Relaxed structures from a DFT study of B in place of Al at the 180° domain wall on (21-30) in wurtzite AlN

They can include metastable forms and reference structures, such as a clean host or a free molecule. Learned potentials proposed many of the starting structures, and made any amorphous part.

The defect with the wall at one place (Al107BN108), relaxed in r2SCAN+rVV10:
216
Lattice="9.9454 0 0 0 8.2116 0 -0.0002 2.931 27.5021" pbc="T T T"
N 2.642 0.24 0.375
N 7.615 0.24 0.376
Al 4.557 0.252 0.382
Al 9.531 0.252 0.383
N 0.155 1.986 0.719
Al 2.071 1.972 0.721
N 5.128 1.985 0.718
Al 7.044 1.972 0.721
N 2.638 5.525 1.401
Al 4.559 5.529 1.409
N 7.612 5.526 1.401
Al 9.533 5.529 1.411
N 0.169 7.281 1.718
Al 2.057 7.273 1.708
N 5.141 7.28 1.716
Al 7.03 7.273 1.708
N 2.652 2.589 2.395
Al 4.544 2.588 2.391
N 7.626 2.589 2.396
Al 9.517 2.588 2.394
N 0.167 4.343 2.742
Al 2.059 4.347 2.732
N 5.14 4.343 2.737
Al 7.033 4.347 2.732
N 2.648 7.866 3.409
Al 4.546 7.868 3.414
N 7.622 7.866 3.409
Al 9.519 7.869 3.417
N 0.163 1.417 3.756
Al 2.062 1.413 3.754
N 5.136 1.416 3.752
Al 7.035 1.414 3.754
N 2.649 4.929 4.433
Al 4.547 4.93 4.434
N 7.623 4.93 4.432
Al 9.521 4.93 4.441
N 0.164 6.693 4.771
Al 2.063 6.692 4.768
N 5.136 6.692 4.766
Al 7.037 6.692 4.766
N 2.65 2 5.449
Al 4.549 2 5.448
N 7.623 2 5.448
Al 9.522 2.001 5.455
N 0.164 3.761 5.804
Al 2.062 3.76 5.793
N 5.137 3.76 5.79
Al 7.037 3.76 5.791
N 2.65 7.277 6.464
Al 4.55 7.278 6.463
N 7.624 7.278 6.463
Al 9.522 7.279 6.469
N 0.164 0.829 6.814
Al 2.063 0.826 6.806
N 5.138 0.826 6.803
Al 7.037 0.826 6.805
N 2.648 4.344 7.49
Al 4.548 4.345 7.486
N 7.626 4.345 7.487
Al 9.525 4.345 7.508
N 0.165 6.113 7.831
Al 2.063 6.108 7.824
N 5.138 6.106 7.819
Al 7.038 6.106 7.82
N 2.653 1.411 8.498
Al 4.551 1.412 8.498
N 7.624 1.413 8.5
Al 9.521 1.416 8.514
Al 2.064 3.168 8.848
N 5.137 3.171 8.839
Al 7.037 3.172 8.842
N 0.166 3.169 8.879
N 2.651 6.695 9.518
Al 4.55 6.693 9.514
N 7.626 6.695 9.514
Al 9.525 6.703 9.529
N 0.166 8.474 9.885
Al 2.064 8.457 9.86
N 5.138 8.453 9.855
Al 7.038 8.453 9.857
N 2.646 3.743 10.547
Al 4.557 3.747 10.54
N 7.632 3.761 10.53
Al 9.521 3.757 10.588
N 0.174 5.515 10.863
Al 2.067 5.512 10.867
N 5.136 5.513 10.862
Al 7.034 5.516 10.862
Al 4.557 9.046 11.55
N 7.633 9.03 11.551
Al 9.524 9.049 11.599
N 2.645 9.051 11.553
Al 2.028 2.594 11.917
N 5.189 2.585 11.889
Al 7.099 2.587 11.896
N 0.102 2.639 12.07
N 7.631 6.098 12.548
Al 9.522 6.045 12.557
N 2.648 6.083 12.568
Al 4.557 6.088 12.561
N 0.174 7.815 12.899
Al 2.068 7.846 12.889
N 5.134 7.852 12.892
Al 7.034 7.851 12.89
N 2.7 3.173 13.562
Al 4.572 3.165 13.569
N 7.842 3.175 13.566
B 9.492 3.156 13.569
N 0.107 4.722 13.864
Al 2.023 4.878 13.895
N 5.193 4.906 13.898
Al 7.096 4.905 13.901
Al 9.518 8.489 14.55
N 7.641 8.448 14.575
N 2.656 8.471 14.575
Al 4.554 8.47 14.584
N 0.087 2.121 14.734
Al 2.036 2.01 14.836
N 5.195 1.992 14.87
Al 7.129 2.005 14.875
N 2.632 5.522 15.548
Al 9.533 5.512 15.532
Al 4.562 5.534 15.553
N 7.624 5.538 15.571
N 0.163 7.275 15.865
Al 2.078 7.262 15.887
N 5.126 7.269 15.903
Al 7.047 7.265 15.899
Al 0.215 2.623 16.599
N 2.129 2.576 16.624
Al 5.256 2.598 16.648
N 7.167 2.599 16.662
Al 2.729 4.304 16.983
N 4.648 4.319 16.989
Al 7.722 4.332 17.006
N 9.632 4.345 16.997
Al 0.251 7.868 17.661
N 2.171 7.865 17.667
Al 5.222 7.874 17.681
N 7.142 7.875 17.677
Al 2.744 9.618 17.958
N 4.638 9.629 17.975
Al 7.732 9.618 17.982
N 9.618 9.626 17.95
Al 0.271 4.935 18.663
N 2.161 4.93 18.661
Al 5.234 4.931 18.66
N 7.126 4.94 18.673
Al 2.751 6.689 18.997
N 4.643 6.687 19.007
Al 7.724 6.695 19.003
N 9.617 6.691 19.001
Al 0.266 10.213 19.662
N 2.163 10.208 19.666
Al 5.235 10.212 19.678
N 7.135 10.211 19.679
Al 2.751 3.755 20.018
N 4.648 3.759 20.021
Al 7.722 3.759 20.023
N 9.621 3.759 20.016
Al 0.265 7.277 20.697
N 2.162 7.273 20.696
Al 5.237 7.275 20.702
N 7.135 7.277 20.702
Al 2.748 9.037 21.028
N 4.648 9.037 21.034
Al 7.722 9.038 21.035
N 9.623 9.041 21.026
Al 0.264 4.342 21.713
N 2.162 4.342 21.713
Al 5.237 4.343 21.716
N 7.135 4.344 21.717
Al 2.75 6.103 22.054
N 4.649 6.103 22.057
Al 7.723 6.104 22.057
N 9.622 6.104 22.053
Al 0.263 9.623 22.729
N 2.163 9.621 22.729
Al 5.236 9.622 22.734
N 7.136 9.622 22.734
Al 2.752 3.171 23.068
N 4.65 3.172 23.073
Al 7.725 3.171 23.071
N 9.622 3.172 23.072
Al 0.265 6.689 23.75
N 2.164 6.686 23.751
Al 5.238 6.689 23.752
N 7.137 6.686 23.753
Al 2.752 8.446 24.085
N 4.651 8.449 24.092
Al 7.726 8.446 24.088
N 9.624 8.45 24.09
Al 0.267 3.755 24.772
N 2.16 3.759 24.765
Al 5.24 3.755 24.773
N 7.133 3.759 24.767
Al 2.755 5.514 25.112
N 4.647 5.513 25.109
Al 7.728 5.514 25.113
N 9.62 5.513 25.108
Al 0.27 9.041 25.794
N 2.158 9.033 25.785
Al 5.243 9.041 25.795
N 7.131 9.034 25.787
Al 2.74 10.784 26.094
N 4.661 10.788 26.103
Al 7.713 10.785 26.095
N 9.634 10.788 26.103
Al 0.255 6.13 26.784
N 2.171 6.116 26.785
Al 5.228 6.13 26.784
N 7.145 6.117 26.786
Al 2.741 7.85 27.121
N 4.657 7.863 27.127
Al 7.715 7.85 27.122
N 9.631 7.863 27.128

The defect with the wall at one place (Al107BN108), relaxed in r2SCAN+rVV10:
216
Lattice="9.9454 0 0 0 8.2116 0 -0.0002 2.931 27.5021" pbc="T T T"
N 2.643 0.24 0.376
N 7.616 0.24 0.376
Al 4.558 0.252 0.382
Al 9.531 0.252 0.383
N 0.156 1.986 0.719
Al 2.072 1.972 0.72
N 5.128 1.986 0.718
Al 7.045 1.972 0.72
N 2.638 5.525 1.401
Al 4.56 5.529 1.409
N 7.612 5.526 1.401
Al 9.533 5.529 1.411
N 0.169 7.281 1.718
Al 2.057 7.273 1.708
N 5.142 7.28 1.717
Al 7.03 7.273 1.708
N 2.652 2.589 2.396
Al 4.544 2.588 2.39
N 7.625 2.589 2.395
Al 9.517 2.588 2.393
N 0.166 4.343 2.742
Al 2.059 4.347 2.732
N 5.139 4.343 2.737
Al 7.033 4.347 2.731
N 2.648 7.866 3.41
Al 4.546 7.869 3.414
N 7.621 7.866 3.409
Al 9.519 7.869 3.417
N 0.162 1.417 3.756
Al 2.061 1.414 3.754
N 5.135 1.416 3.752
Al 7.034 1.413 3.753
N 2.648 4.929 4.433
Al 4.546 4.93 4.434
N 7.622 4.93 4.432
Al 9.52 4.93 4.441
N 0.162 6.693 4.772
Al 2.062 6.692 4.768
N 5.135 6.692 4.767
Al 7.035 6.692 4.766
N 2.648 2 5.449
Al 4.547 2 5.447
N 7.622 2 5.447
Al 9.52 2.001 5.454
N 0.162 3.761 5.804
Al 2.061 3.76 5.793
N 5.135 3.76 5.79
Al 7.035 3.76 5.79
N 2.648 7.277 6.464
Al 4.548 7.278 6.463
N 7.622 7.278 6.462
Al 9.52 7.279 6.469
N 0.162 0.829 6.814
Al 2.061 0.827 6.805
N 5.136 0.826 6.802
Al 7.034 0.826 6.803
N 2.646 4.344 7.491
Al 4.546 4.345 7.486
N 7.624 4.344 7.486
Al 9.522 4.346 7.508
N 0.162 6.113 7.831
Al 2.06 6.108 7.824
N 5.135 6.106 7.82
Al 7.035 6.106 7.82
N 2.65 1.411 8.498
Al 4.548 1.412 8.496
N 7.621 1.413 8.498
Al 9.518 1.416 8.512
Al 2.061 3.168 8.85
N 5.134 3.171 8.84
Al 7.034 3.172 8.841
N 0.163 3.169 8.88
N 2.648 6.694 9.519
Al 4.546 6.692 9.514
N 7.623 6.694 9.513
Al 9.522 6.703 9.529
N 0.163 8.475 9.883
Al 2.061 8.458 9.859
N 5.134 8.453 9.853
Al 7.034 8.453 9.854
N 2.642 3.743 10.549
Al 4.553 3.747 10.541
N 7.628 3.761 10.529
Al 9.518 3.758 10.588
N 0.171 5.516 10.864
Al 2.064 5.512 10.868
N 5.132 5.513 10.864
Al 7.03 5.516 10.861
Al 4.552 9.046 11.547
N 7.629 9.029 11.546
Al 9.519 9.049 11.596
N 2.64 9.052 11.551
Al 2.024 2.593 11.923
N 5.186 2.583 11.89
Al 7.097 2.586 11.896
N 0.096 2.639 12.073
N 7.628 6.099 12.549
Al 9.519 6.044 12.559
N 2.644 6.086 12.57
Al 4.554 6.088 12.565
N 0.17 7.816 12.894
Al 2.064 7.851 12.889
N 5.131 7.856 12.889
Al 7.03 7.853 12.886
N 2.692 3.167 13.565
Al 4.567 3.168 13.564
N 7.832 3.167 13.564
B 9.489 3.164 13.559
N 0.097 4.723 13.863
Al 2.022 4.877 13.889
N 5.187 4.909 13.901
Al 7.096 4.903 13.896
Al 9.516 8.481 14.545
N 2.649 8.475 14.573
Al 4.551 8.462 14.581
N 7.632 8.45 14.569
N 0.1 2.116 14.752
Al 2.02 2.021 14.879
N 5.189 2 14.902
Al 7.092 2.006 14.899
N 2.649 5.508 15.566
Al 4.548 5.516 15.583
N 7.636 5.517 15.594
Al 9.516 5.488 15.565
N 0.158 7.265 15.857
Al 2.079 7.263 15.878
N 5.123 7.265 15.898
Al 7.049 7.265 15.89
Al 9.524 2.641 16.519
N 2.629 2.591 16.56
Al 4.56 2.609 16.565
N 7.619 2.611 16.579
Al 2.076 4.329 16.911
N 5.121 4.342 16.923
Al 7.038 4.335 16.918
N 0.165 4.35 16.916
Al 0.255 7.868 17.652
N 2.169 7.855 17.661
Al 5.23 7.878 17.674
N 7.146 7.87 17.668
Al 2.736 9.591 17.999
N 4.652 9.61 18.003
Al 7.729 9.602 18
N 9.648 9.616 17.961
Al 0.257 4.943 18.695
N 2.179 4.937 18.69
Al 5.223 4.943 18.703
N 7.143 4.942 18.694
Al 2.758 6.685 18.995
N 4.645 6.695 19.008
Al 7.73 6.688 18.996
N 9.618 6.695 18.997
Al 0.271 10.212 19.656
N 2.161 10.21 19.676
Al 5.245 10.211 19.674
N 7.14 10.213 19.676
Al 2.756 3.755 20.016
N 4.648 3.752 20.026
Al 7.728 3.76 20.015
N 9.621 3.753 20.017
Al 0.269 7.282 20.696
N 2.166 7.278 20.696
Al 5.242 7.281 20.704
N 7.14 7.279 20.698
Al 2.753 9.037 21.036
N 4.653 9.041 21.038
Al 7.727 9.038 21.036
N 9.626 9.043 21.026
Al 0.268 4.341 21.716
N 2.166 4.34 21.715
Al 5.241 4.342 21.721
N 7.139 4.342 21.716
N 9.626 6.104 22.05
Al 2.752 6.103 22.052
N 4.652 6.103 22.055
Al 7.726 6.104 22.052
Al 0.266 9.623 22.73
N 2.166 9.622 22.733
Al 5.239 9.623 22.736
N 7.14 9.623 22.734
Al 2.754 3.172 23.07
N 4.652 3.172 23.076
Al 7.728 3.172 23.071
N 9.625 3.172 23.073
Al 0.268 6.689 23.748
N 2.166 6.686 23.75
Al 5.24 6.689 23.751
N 7.139 6.686 23.75
Al 2.755 8.446 24.087
N 4.653 8.449 24.094
Al 7.728 8.446 24.087
N 9.626 8.449 24.09
Al 0.269 3.755 24.773
N 2.162 3.759 24.767
Al 5.242 3.755 24.775
N 7.135 3.759 24.767
Al 2.757 5.514 25.112
N 4.649 5.514 25.108
Al 7.73 5.515 25.112
N 9.622 5.514 25.107
Al 0.272 9.041 25.794
N 2.159 9.033 25.786
Al 5.244 9.041 25.796
N 7.133 9.033 25.786
Al 2.741 10.784 26.095
N 4.662 10.788 26.104
Al 7.714 10.785 26.095
N 9.635 10.788 26.103
Al 0.257 6.13 26.783
N 2.173 6.116 26.785
Al 5.229 6.131 26.784
N 7.146 6.117 26.785
Al 2.742 7.85 27.122
N 4.658 7.863 27.128
Al 7.716 7.85 27.122
N 9.632 7.863 27.128
